Relaxed structures: amorphous In45Sn36Zn19 oxide

A learned potential made each cell by melting and quenching, and DFT then relaxed it at 0 K.

A cell of the glass, with its volume free (In18O63Sn14Zn8), relaxed in r2SCAN+rVV10:
103
Lattice="11.0134 0 0 0 11.0134 0 0 0 11.0134" pbc="T T T"
O 0.643 5.474 0.148
Sn 1.461 7.354 0.106
O 6.121 9.854 0.113
In 3.94 10.512 0.054
O 4.467 3.788 0.181
O 8.04 6.979 0.266
O 3.435 6.863 0.354
O 2.398 1.118 0.575
O 8.058 0.985 0.708
O 5.158 1.107 0.816
Zn 9.267 10.286 1.181
O 0.138 10.616 1.19
Zn 3.746 2.348 1.388
Zn 5.362 4.933 1.508
In 8.175 2.985 1.577
Zn 0.742 1.628 1.667
O 10.241 3.014 1.74
O 5.809 7.246 1.726
Sn 0.302 4.675 1.923
O 3.612 9.442 1.877
Sn 6.525 0.225 1.95
O 1.906 3.416 2.03
Sn 7.942 6.493 2.186
O 1.589 7.711 2.163
O 7.793 9.665 2.167
O 7.12 4.71 2.268
Sn 3.764 7.428 2.302
O 9.925 6.062 2.443
O 3.883 5.437 2.659
In 1.643 9.921 2.777
O 7.08 1.921 3.025
O 4.231 2.639 3.34
O 0.811 0.856 3.453
Zn 0.068 7.237 3.576
Sn 2.876 4.071 3.729
O 5.518 11.007 3.686
O 1.132 5.355 3.77
O 8.019 7.368 3.908
Zn 7.625 9.222 4.014
O 0.065 9.119 4.115
Zn 10.313 0.098 4.245
O 3.912 7.703 4.281
O 2.753 10.417 4.486
Sn 5.699 1.938 4.574
O 8.55 10.816 4.64
In 4.551 9.6 4.888
O 1.663 3.097 5.091
O 9.1 4.579 5.336
In 1.947 1.006 5.417
O 3.833 4.755 5.449
O 6.539 3.453 5.627
In 0.117 4.57 5.622
O 10.7 6.955 5.648
In 8.667 6.623 5.732
O 6.519 9.122 5.681
In 2.891 6.635 5.812
O 0.141 0.009 6.132
O 6.401 0.82 6.139
O 4.061 1.736 6.115
Sn 0.122 8.974 6.235
O 2.012 8.367 6.471
Sn 7.976 10.628 6.523
O 6.884 6.63 6.638
In 5.625 5.008 6.702
In 8.362 3.204 6.809
O 9.101 8.868 6.831
O 1.6 5.276 6.921
In 2.831 3.496 7.029
O 4.308 9.735 7.048
O 4.374 6.881 7.292
O 8.85 1.222 7.402
O 1.782 1.742 7.465
O 10.448 3.546 7.53
Sn 5.92 8.247 7.53
Sn 4.994 0.578 7.595
Zn 10.797 1.459 7.673
O 6.779 10.112 8.123
O 7.22 4.357 8.179
O 4.49 4.075 8.256
O 0.295 9.135 8.337
In 2.837 8.532 8.384
In 0.449 5.054 8.818
O 9.628 6.113 8.824
O 6.28 1.552 8.868
O 7.337 7.654 9.028
In 9.428 8.226 8.998
O 3.745 0.489 9.167
O 1.98 6.691 9.208
O 2.079 3.844 9.337
O 4.77 8.468 9.345
O 0.212 1.011 9.581
In 2.14 1.796 9.599
Sn 7.846 5.607 9.655
In 5.927 3.321 9.751
In 3.607 5.323 9.845
In 7.413 0.146 9.877
O 9.154 10.055 10.078
O 5.802 5.843 10.197
Sn 0.284 10.154 10.183
O 2.203 9.344 10.314
O 7.804 3.844 10.687
Sn 6.078 7.839 10.777
O 10.74 8.244 10.807

A cell of the glass, with its volume free (In16O59Sn14Zn7), relaxed in r2SCAN+rVV10:
96
Lattice="10.6702 0 0 0 10.6702 0 0 0 10.6702" pbc="T T T"
O 1.043 4.449 0.072
O 5.943 5.754 0.142
Sn 7.689 1.643 0.301
O 9.053 5.848 0.331
Sn 10.036 7.654 0.31
Sn 1.512 10.618 0.825
O 6.182 2.803 0.892
Zn 3.118 8.044 0.861
O 3.539 4.022 1.035
O 1.142 7.029 1.338
Sn 6.008 9.223 1.388
O 7.502 10.601 1.494
O 10.651 0.844 1.741
O 2.384 1.65 1.679
In 4.454 1.958 1.743
In 9.202 4.109 1.665
In 1.956 5.094 1.859
O 4.677 7.727 1.895
O 7.264 7.748 1.999
Sn 6.022 6.127 2.122
O 9.898 8.878 2.07
O 4.778 10.579 2.084
O 8.357 2.187 2.404
O 2.21 9.293 2.351
O 0.361 3.928 2.748
O 7.589 4.933 2.717
Sn 9.07 0.156 2.755
Sn 0.83 8.001 3.187
In 1.075 1.916 3.353
O 4.934 5.089 3.354
Zn 3.693 9.984 3.559
O 5.187 2.197 3.704
O 1.99 6.195 3.714
O 9.971 6.768 3.659
Zn 8.276 7.73 3.703
In 6.876 3.379 3.905
O 10.154 0.897 4.311
O 8.225 9.685 4.279
O 2.683 0.815 4.431
In 0.208 5.136 4.588
Zn 3.695 5.78 4.619
O 6.798 7.022 4.917
O 0.904 9.115 4.871
O 5.078 9.453 4.892
O 8.98 4.421 5.204
O 7.567 1.876 5.335
O 0.877 3.16 5.266
In 4.045 2.193 5.397
In 6.689 10.653 5.604
In 9.616 2.328 5.778
O 3.514 4.172 5.806
In 9.801 9.578 5.886
O 6.411 4.193 5.992
In 1.92 0.036 6.25
Sn 7.784 5.744 6.199
O 9.109 7.457 6.207
Sn 5.475 7.96 6.246
O 3.977 6.733 6.291
O 0.975 5.567 6.572
O 5.388 1.353 6.791
O 0.047 0.674 6.858
Sn 1.93 3.729 7.009
O 2.733 1.867 7.063
O 8.286 10.323 7.077
Zn 4.789 5.104 7.237
Sn 6.846 2.61 7.404
Sn 10.446 6.851 7.514
O 0.653 8.665 7.512
O 5.954 9.445 7.504
O 6.446 6.624 7.561
O 8.792 2.644 7.679
O 3.19 9.818 7.65
O 8.9 5.496 8.027
O 0.604 3.299 8.44
O 6.169 4.14 8.534
O 3.21 4.425 8.592
In 4.58 0.278 8.839
In 10.16 1.425 8.764
Sn 7.548 9.804 8.87
Sn 2.046 8.828 8.964
O 6.655 1.216 9.076
O 0.365 6.629 9.364
Zn 10.042 4.504 9.473
In 7.424 6.209 9.452
Zn 2.108 5.704 9.577
O 8.488 8.093 9.556
O 3.095 7.302 9.69
O 1.221 1.007 9.796
O 8.888 0.269 9.942
O 4.074 1.945 10.023
In 2.162 2.798 10.143
O 5.936 9.5 10.092
In 4.998 3.938 10.183
O 0.564 9.164 10.35
O 3.121 9.855 10.432
O 9.046 3.066 10.484
